Relaxed structures from a DFT study of gaseous Al(OiPr)2; name: diisopropoxoaluminium

They can include metastable forms and fragments. An ion may have rearranged or come apart. Learned potentials proposed many of the starting structures.

The neutral form of Al(OiPr)2 (1 Al, 6 C, 14 H and 2 O atoms, doublet), relaxed in ωB97X-D3(BJ):
23
pbc="F F F"
Al -1.893 -0.434 -0.373
C 1.35 -0.682 -2.496
C 0.489 -1.55 -1.585
C 1.323 -2.52 -0.755
O -0.252 -0.711 -0.713
H 1.937 -1.301 -3.193
H 0.721 0.004 -3.084
H 2.046 -0.078 -1.891
H -0.208 -2.137 -2.216
H 2.017 -1.96 -0.108
H 0.675 -3.136 -0.112
H 1.91 -3.191 -1.402
C -0.636 0.749 2.55
C -1.518 1.575 1.618
C -0.703 2.538 0.76
O -2.303 0.721 0.794
H -0.076 1.398 3.243
H -1.25 0.056 3.146
H 0.09 0.162 1.964
H -2.229 2.16 2.229
H 0.023 1.978 0.146
H -0.147 3.253 1.387
H -1.365 3.108 0.09

The cation of Al(OiPr)2 (1 Al, 6 C, 14 H and 2 O atoms, charge +1, singlet), relaxed in ωB97X-D3(BJ):
23
pbc="F F F"
Al 0.151 -0.275 -0.108
C 3.128 -2.135 -0.543
C 1.792 -1.754 -1.146
C 1.752 -0.307 -1.667
O 0.742 -1.836 -0.143
H 3.916 -2.135 -1.311
H 3.415 -1.436 0.26
H 3.062 -3.144 -0.113
H 1.521 -2.439 -1.965
H 2.018 0.426 -0.857
H 2.478 -0.059 -2.456
H 0.77 -0.054 -2.147
C -1.978 0.779 2.226
C -1.748 1.65 1.004
C -2.971 1.799 0.118
O -0.669 1.085 0.214
H -2.317 -0.229 1.927
H -2.76 1.211 2.869
H -1.061 0.692 2.832
H -1.383 2.643 1.31
H -3.345 0.812 -0.203
H -3.776 2.303 0.672
H -2.739 2.401 -0.773

The anion of Al(OiPr)2 (1 Al, 6 C, 14 H and 2 O atoms, charge -1, singlet), relaxed in ωB97X-D3(BJ):
23
pbc="F F F"
Al 0.298 1.018 -1.843
C -2.523 1.574 0.763
C -1.084 1.99 0.439
C -0.337 2.427 1.704
O -0.407 0.941 -0.18
H -3.047 1.292 -0.164
H -3.086 2.388 1.254
H -2.518 0.695 1.431
H -1.138 2.874 -0.238
H -0.254 1.578 2.404
H -0.85 3.26 2.218
H 0.683 2.751 1.441
C 1.923 -1.483 0.124
C 0.86 -1.657 -0.966
C 0.993 -3.019 -1.657
O 0.959 -0.639 -1.923
H 1.776 -0.514 0.623
H 2.931 -1.499 -0.328
H 1.864 -2.285 0.883
H -0.129 -1.619 -0.465
H 0.894 -3.852 -0.938
H 0.215 -3.126 -2.43
H 1.976 -3.095 -2.153
